Relaxed structures: Sr2Bi2O2S3

In Sr2Bi2O2S3, every Bi atom was replaced by P, Sc, As or La. Each began in the structure of Sr2Bi2O2S3, and the atoms and the lattice relaxed within its symmetry.

Sr2P2O2S3 (C2/m), unstable to distortion according to a learned potential, relaxed in r2SCAN:
{"group": "C2/m", "cell": {"a": 12.878, "b": 3.72, "c": 9.275, "beta": 127.52}, "sites": [["O", "4i", 0.1822, 0.5, 0.3332], ["P", "4i", 0.1816, 0.5, 0.1635], ["S", "2a", 0, 0, 0], ["S", "4i", 0.1509, 0.5, 0.7095], ["Sr", "4i", 0.0735, 0, 0.375]]}

Sr2Sc2O2S3 (C2/m), relaxed in PBEsol:
{"group": "C2/m", "cell": {"a": 12.395, "b": 3.777, "c": 8.93, "beta": 124.43}, "sites": [["O", "4i", 0.1917, 0.5, 0.3389], ["S", "2a", 0, 0, 0], ["S", "4i", 0.1451, 0.5, 0.7795], ["Sc", "4i", 0.1826, 0.5, 0.1218], ["Sr", "4i", 0.0923, 0, 0.383]]}

Sr2La2O2S3 (C2/m), relaxed in PBEsol:
{"group": "C2/m", "cell": {"a": 13.496, "b": 4.091, "c": 10.45, "beta": 130.14}, "sites": [["La", "4i", 0.0649, 0.5, 0.8609], ["O", "4i", 0.1409, 0.5, 0.3517], ["S", "2a", 0, 0, 0], ["S", "4i", 0.1665, 0, 0.7827], ["Sr", "4i", 0.2487, 0.5, 0.6476]]}
